Relaxed structures from a DFT study of HfCl4 adsorbed on fluorinated monoclinic ZrO2(-111), with 18.0 F per nm²

They can include metastable forms and reference structures, such as a clean host or a free molecule. Learned potentials proposed many of the starting structures, and made any amorphous part.

A slab (Cl4F48HfO48Zr36), relaxed in r2SCAN+rVV10 with the first 48 atoms held:
137
Lattice="11.9703 0 0 -4.9808 11.1149 0 0 0 32" pbc="T T F"
F 9.416 1.998 5.005
F 3.769 5.708 5.004
F -1.879 9.416 5
F 6.556 1.361 5.582
F 0.907 5.067 5.582
F 7.224 8.771 5.582
F 2.499 2.95 5.812
F 8.819 6.657 5.812
F 3.168 10.36 5.813
F -0.054 2.424 5.918
F 6.268 6.127 5.92
F 0.618 9.832 5.919
F 1.662 0.015 6.116
F 7.983 3.722 6.116
F 2.332 7.427 6.116
F 10.669 0.321 6.457
F 5.018 4.027 6.457
F -0.633 7.733 6.457
Zr 9.733 2.516 6.792
Zr 4.082 6.221 6.792
Zr -1.568 9.925 6.79
O 4.276 0.652 6.855
O -1.375 4.358 6.854
O 4.945 8.062 6.856
Zr 6.382 0.217 7.083
Zr 0.731 3.923 7.081
Zr 7.05 7.628 7.082
Zr 3.832 2.529 7.253
Zr -1.818 6.235 7.253
Zr 4.502 9.94 7.253
F 8.421 0.907 7.529
F 2.77 4.612 7.528
F -2.88 8.319 7.529
Zr 0.495 0.382 7.725
Zr 6.815 4.087 7.724
Zr 1.165 7.793 7.724
F 1.828 2.098 7.913
F 8.149 5.802 7.914
F 2.499 9.507 7.915
O 5.924 2.207 7.965
O 0.273 5.912 7.965
O 6.593 9.617 7.966
O -0.662 2.122 8.224
O 5.658 5.827 8.225
O 0.008 9.533 8.225
O 8.57 3.279 8.473
O 2.92 6.984 8.473
O -2.73 10.69 8.473
O 3.852 2.958 9.2
O -1.798 6.668 9.193
O 4.52 10.375 9.218
O 6.671 0.249 9.549
O 1.007 3.94 9.508
O 7.319 7.662 9.525
O 0.223 0.291 9.847
O 6.549 3.99 9.839
O 0.894 7.702 9.839
Zr -0.083 5.717 10.121
Zr 5.549 2.029 10.15
Zr 6.205 9.449 10.176
O 4.246 0.467 10.306
Zr -0.28 2.367 10.331
O -1.405 4.17 10.296
Zr 6.032 6.071 10.314
O 4.917 7.871 10.333
Zr 0.397 9.788 10.341
Zr 8.613 3.546 10.532
O 4.069 5.441 10.529
Zr 2.947 7.23 10.535
Zr -2.688 10.953 10.539
O 9.717 1.743 10.559
O -1.569 9.148 10.569
Zr -2.87 7.586 10.73
Zr 8.461 0.163 10.799
Zr 2.793 3.876 10.763
O 1.785 1.906 11.03
O 8.076 5.615 11.035
O 2.463 9.305 11.043
O 7.328 1.963 11.413
O 1.664 5.647 11.359
O -3.967 9.38 11.379
O 4.501 2.961 11.694
O -1.172 6.616 11.671
O 5.147 10.342 11.758
O -0.251 2.648 12.387
O 6.028 6.29 12.4
O 0.459 10.125 12.393
O 3.29 7.397 12.642
O 2.612 0.063 12.672
O 8.954 3.81 12.652
O 2.387 3.696 12.913
O -3.24 7.376 12.856
F 0.832 7.533 12.933
O 3.083 11.081 12.986
F 0.157 0.089 13.109
Zr 1.482 1.831 13.124
Zr 7.814 5.531 13.142
Zr 2.164 9.224 13.123
F 6.485 3.781 13.209
F 6.296 8.644 13.338
F 5.506 1.382 13.446
F -0.1 4.984 13.362
Zr -1.155 7.048 13.616
Zr 7.685 1.979 13.668
Zr 4.42 3.355 13.724
Zr -3.604 9.37 13.705
Zr 1.956 5.707 13.79
Zr 5.198 10.77 13.827
O 9.748 1.564 13.853
O -1.498 8.951 13.856
O 4.047 5.281 13.986
Zr 4.907 7.08 14.021
Zr -1.409 3.415 14.129
Zr -0.72 10.826 14.146
F 4.02 9.104 14.222
F 3.206 1.824 14.445
F -2.37 5.571 14.428
F 0.309 2.169 14.755
F 6.648 6.001 14.764
F 1.038 9.609 14.755
F 8.478 3.405 14.977
F 0.24 6.66 15.035
F 2.812 7.154 15.009
F -2.758 10.728 15.019
F 6.781 10.068 15.138
F -3.619 8.139 15.204
F 7.182 1.12 15.262
F 1.828 4.533 15.28
F 5.364 3.193 15.38
F 4.596 0.186 15.93
F -1.032 3.951 15.892
F 5.377 7.896 15.861
Cl 4.488 10.923 16.299
Hf 6.246 9.198 17.338
Cl 7.548 7.389 17.984
Cl -4.318 10.923 17.967
Cl 4.707 9.054 19.037

A slab (Cl4F48HfO48Zr36), relaxed in r2SCAN+rVV10 with the first 48 atoms held:
137
Lattice="11.9703 0 0 -4.9808 11.1149 0 0 0 32" pbc="T T F"
F 9.416 1.998 5.005
F 3.769 5.708 5.004
F -1.879 9.416 5
F 6.556 1.361 5.582
F 0.907 5.067 5.582
F 7.224 8.771 5.582
F 2.499 2.95 5.812
F 8.819 6.657 5.812
F 3.168 10.36 5.813
F -0.054 2.424 5.918
F 6.268 6.127 5.92
F 0.618 9.832 5.919
F 1.662 0.015 6.116
F 7.983 3.722 6.116
F 2.332 7.427 6.116
F 10.669 0.321 6.457
F 5.018 4.027 6.457
F -0.633 7.733 6.457
Zr 9.733 2.516 6.792
Zr 4.082 6.221 6.792
Zr -1.568 9.925 6.79
O 4.276 0.652 6.855
O -1.375 4.358 6.854
O 4.945 8.062 6.856
Zr 6.382 0.217 7.083
Zr 0.731 3.923 7.081
Zr 7.05 7.628 7.082
Zr 3.832 2.529 7.253
Zr -1.818 6.235 7.253
Zr 4.502 9.94 7.253
F 8.421 0.907 7.529
F 2.77 4.612 7.528
F -2.88 8.319 7.529
Zr 0.495 0.382 7.725
Zr 6.815 4.087 7.724
Zr 1.165 7.793 7.724
F 1.828 2.098 7.913
F 8.149 5.802 7.914
F 2.499 9.507 7.915
O 5.924 2.207 7.965
O 0.273 5.912 7.965
O 6.593 9.617 7.966
O -0.662 2.122 8.224
O 5.658 5.827 8.225
O 0.008 9.533 8.225
O 8.57 3.279 8.473
O 2.92 6.984 8.473
O -2.73 10.69 8.473
O 3.85 2.966 9.193
O -1.798 6.67 9.215
O 4.522 10.373 9.199
O 6.655 0.237 9.507
O 1.002 3.95 9.519
O 7.337 7.657 9.542
O 0.228 0.287 9.839
O 6.543 3.998 9.838
O 0.893 7.701 9.844
Zr 5.562 2.014 10.12
Zr 6.217 9.438 10.146
Zr -0.101 5.735 10.155
O 4.244 0.463 10.291
Zr -0.286 2.364 10.318
O -1.397 4.166 10.325
Zr 6.044 6.079 10.342
O 4.916 7.877 10.305
Zr 0.388 9.777 10.335
O 9.721 1.736 10.534
Zr 8.599 3.53 10.531
Zr 2.959 7.247 10.546
Zr -2.689 10.954 10.533
O 4.082 5.444 10.574
O -1.581 9.147 10.571
Zr 2.779 3.881 10.74
Zr 8.435 0.178 10.757
Zr -2.857 7.576 10.786
O 1.76 1.907 11.043
O 8.112 5.6 11.042
O 2.453 9.322 11.03
O 7.313 1.951 11.354
O 1.684 5.666 11.366
O -3.975 9.373 11.4
O 4.476 2.916 11.671
O -1.175 6.626 11.745
O 5.162 10.367 11.693
O -0.288 2.585 12.405
O 6.113 6.412 12.397
O 0.42 10.081 12.392
O 8.963 3.702 12.629
O 2.653 0.09 12.651
O 3.306 7.489 12.676
O 8.044 0.011 12.911
O 2.408 3.675 12.873
F 6.483 3.831 12.933
F 0.836 7.551 12.934
O -3.235 7.387 12.959
F 0.171 0.084 13.129
Zr 7.824 5.517 13.13
Zr 2.168 9.25 13.125
Zr 1.503 1.82 13.151
F 5.551 1.294 13.364
F -0.016 4.945 13.351
F 6.199 8.788 13.435
Zr 4.489 3.355 13.616
Zr -1.087 7.063 13.743
Zr -3.634 9.386 13.69
Zr 5.111 10.789 13.701
Zr 7.592 2.011 13.795
Zr 2.032 5.684 13.752
O 4.144 5.254 13.887
O 9.685 1.588 14.042
Zr -1.412 3.383 14.015
O -1.56 8.958 13.954
Zr 4.939 7.125 14.139
Zr -0.738 10.817 14.114
F -2.28 5.436 14.219
F 3.289 1.866 14.43
F 3.904 9.268 14.438
F 0.996 9.575 14.749
F 0.335 2.296 14.765
F 6.698 5.913 14.759
F 5.864 2.966 15.044
F 8.392 3.528 14.954
F 0.471 6.572 15
F 2.909 7.064 15.029
F -2.883 10.853 14.957
F 1.995 4.468 15.233
F 7.443 0.848 15.289
F 7.918 8.454 15.269
F 6.158 10.573 15.301
F 4.59 0.215 15.891
F -1.036 4.132 15.871
F 5.291 7.63 15.916
Cl -1.859 7.055 16.49
Hf -1.303 5.073 17.849
Cl 9.16 3.346 18.167
Cl 0.881 4.479 18.259
Cl -1.745 6.277 19.768

A slab (Cl4F48HfO48Zr36), relaxed in r2SCAN+rVV10 with the first 48 atoms held:
137
Lattice="11.9703 0 0 -4.9808 11.1149 0 0 0 32" pbc="T T F"
F 9.416 1.998 5.005
F 3.769 5.708 5.004
F -1.879 9.416 5
F 6.556 1.361 5.582
F 0.907 5.067 5.582
F 7.224 8.771 5.582
F 2.499 2.95 5.812
F 8.819 6.657 5.812
F 3.168 10.36 5.813
F -0.054 2.424 5.918
F 6.268 6.127 5.92
F 0.618 9.832 5.919
F 1.662 0.015 6.116
F 7.983 3.722 6.116
F 2.332 7.427 6.116
F 10.669 0.321 6.457
F 5.018 4.027 6.457
F -0.633 7.733 6.457
Zr 9.733 2.516 6.792
Zr 4.082 6.221 6.792
Zr -1.568 9.925 6.79
O 4.276 0.652 6.855
O -1.375 4.358 6.854
O 4.945 8.062 6.856
Zr 6.382 0.217 7.083
Zr 0.731 3.923 7.081
Zr 7.05 7.628 7.082
Zr 3.832 2.529 7.253
Zr -1.818 6.235 7.253
Zr 4.502 9.94 7.253
F 8.421 0.907 7.529
F 2.77 4.612 7.528
F -2.88 8.319 7.529
Zr 0.495 0.382 7.725
Zr 6.815 4.087 7.724
Zr 1.165 7.793 7.724
F 1.828 2.098 7.913
F 8.149 5.802 7.914
F 2.499 9.507 7.915
O 5.924 2.207 7.965
O 0.273 5.912 7.965
O 6.593 9.617 7.966
O -0.662 2.122 8.224
O 5.658 5.827 8.225
O 0.008 9.533 8.225
O 8.57 3.279 8.473
O 2.92 6.984 8.473
O -2.73 10.69 8.473
O 3.851 2.955 9.196
O -1.799 6.671 9.196
O 4.524 10.37 9.217
O 6.67 0.243 9.538
O 0.997 3.946 9.502
O 7.321 7.665 9.526
O 0.223 0.289 9.843
O 6.546 3.985 9.836
O 0.89 7.697 9.838
Zr 5.555 2.015 10.127
Zr -0.095 5.728 10.127
Zr 6.213 9.442 10.171
O 4.255 0.462 10.315
Zr -0.283 2.361 10.313
O -1.409 4.171 10.311
Zr 6.032 6.072 10.326
O 4.918 7.873 10.322
Zr 0.399 9.773 10.345
O 9.722 1.745 10.546
Zr 8.608 3.541 10.528
O 4.064 5.441 10.542
Zr 2.952 7.244 10.544
Zr -2.689 10.947 10.544
O -1.575 9.147 10.558
Zr 2.771 3.888 10.741
Zr -2.874 7.593 10.741
Zr 8.452 0.157 10.793
O 1.781 1.908 11.027
O 8.09 5.615 11.014
O 2.455 9.298 11.04
O 7.334 1.954 11.392
O 1.662 5.659 11.362
O -3.971 9.378 11.388
O 4.481 2.962 11.668
O -1.177 6.628 11.685
O 5.149 10.342 11.762
O -0.223 2.684 12.37
O 6.034 6.301 12.393
O 0.425 10.021 12.405
O 2.668 0.097 12.656
O 8.951 3.83 12.686
O 3.314 7.453 12.665
O 2.406 3.703 12.891
O -3.249 7.384 12.88
O 3.032 11.057 12.913
F 0.166 0.142 12.998
F 6.504 3.8 12.968
F 0.83 7.485 12.982
Zr 1.537 1.82 13.129
Zr 7.802 5.564 13.121
Zr 2.174 9.201 13.164
F 5.487 1.289 13.288
F 6.235 8.633 13.343
F -0.099 4.982 13.359
O 9.676 1.59 13.607
Zr 4.491 3.374 13.625
Zr -1.172 7.053 13.642
Zr 7.56 1.925 13.678
Zr 1.954 5.686 13.789
Zr -3.689 9.363 13.796
Zr 5.192 10.808 13.777
Zr -1.408 3.369 13.959
O 4.041 5.247 14.045
O -1.577 8.941 13.957
Zr 4.9 7.094 14.115
Zr -0.732 10.787 14.116
F 3.28 1.897 14.436
F -2.339 5.501 14.423
F 3.988 9.248 14.419
F 0.308 2.183 14.709
F 6.651 5.87 14.748
F 0.981 9.534 14.765
F 5.83 2.945 15.041
F 2.722 7.176 14.978
F 6.703 10.184 15.026
F -2.827 10.83 14.981
F 7.262 0.773 15.149
F 8.469 3.21 15.102
F 0.153 6.627 15.085
F 8.227 8.122 15.246
F 1.732 4.518 15.272
F 4.6 0.228 15.878
F 5.238 7.6 15.897
F -1.232 3.639 15.953
Cl 9.907 0.705 16.387
Hf 9.19 2.984 17.37
Cl 8.627 5.254 17.446
Cl 7.171 2.118 18.068
Cl 10.583 2.793 19.182
